Relaxed crystal structures

BaPbCl2F2 (P4mm), relaxed in HSE06:
{"group": "P4mm", "cell": {"a": 4.27, "c": 7.268}, "sites": [["Ba", "1a", 0, 0, 0], ["Pb", "1b", 0.5, 0.5, 0.4089], ["Cl", "1a", 0, 0, 0.5528], ["Cl", "1b", 0.5, 0.5, 0.8481], ["F", "2c", 0.5, 0, 0.2141]]}

BaSnCl2F2 (P4mm), relaxed in HSE06:
{"group": "P4mm", "cell": {"a": 4.217, "c": 7.325}, "sites": [["Ba", "1a", 0, 0, 0], ["Sn", "1b", 0.5, 0.5, 0.4038], ["Cl", "1a", 0, 0, 0.5575], ["Cl", "1b", 0.5, 0.5, 0.8598], ["F", "2c", 0.5, 0, 0.2231]]}

RaPbCl2F2 (P4mm), relaxed in HSE06:
{"group": "P4mm", "cell": {"a": 4.34, "c": 7.35}, "sites": [["Ra", "1a", 0, 0, 0], ["Pb", "1b", 0.5, 0.5, 0.4106], ["Cl", "1a", 0, 0, 0.5501], ["Cl", "1b", 0.5, 0.5, 0.8439], ["F", "2c", 0.5, 0, 0.2214]]}

SrPbCl2F2 (P4mm), relaxed in HSE06:
{"group": "P4mm", "cell": {"a": 4.132, "c": 7.152}, "sites": [["Sr", "1a", 0, 0, 0], ["Pb", "1b", 0.5, 0.5, 0.404], ["Cl", "1a", 0, 0, 0.556], ["Cl", "1b", 0.5, 0.5, 0.8499], ["F", "2c", 0.5, 0, 0.1974]]}

BaPbBr2F2 (P4mm), relaxed in HSE06:
{"group": "P4mm", "cell": {"a": 4.358, "c": 7.61}, "sites": [["Ba", "1a", 0, 0, 0], ["Pb", "1b", 0.5, 0.5, 0.3832], ["Br", "1a", 0, 0, 0.5305], ["Br", "1b", 0.5, 0.5, 0.8267], ["F", "2c", 0.5, 0, 0.195]]}

SrPbBr2F2 (P4mm), relaxed in HSE06:
{"group": "P4mm", "cell": {"a": 4.196, "c": 7.693}, "sites": [["Sr", "1a", 0, 0, 0], ["Pb", "1b", 0.5, 0.5, 0.3698], ["Br", "1a", 0, 0, 0.5234], ["Br", "1b", 0.5, 0.5, 0.8283], ["F", "2c", 0.5, 0, 0.175]]}

SrPbCl2F2 (P4mm), relaxed in HSEsol:
{"group": "P4mm", "cell": {"a": 4.072, "c": 7.033}, "sites": [["Sr", "1a", 0, 0, 0], ["Pb", "1b", 0.5, 0.5, 0.4063], ["Cl", "1a", 0, 0, 0.5578], ["Cl", "1b", 0.5, 0.5, 0.8506], ["F", "2c", 0.5, 0, 0.1983]]}
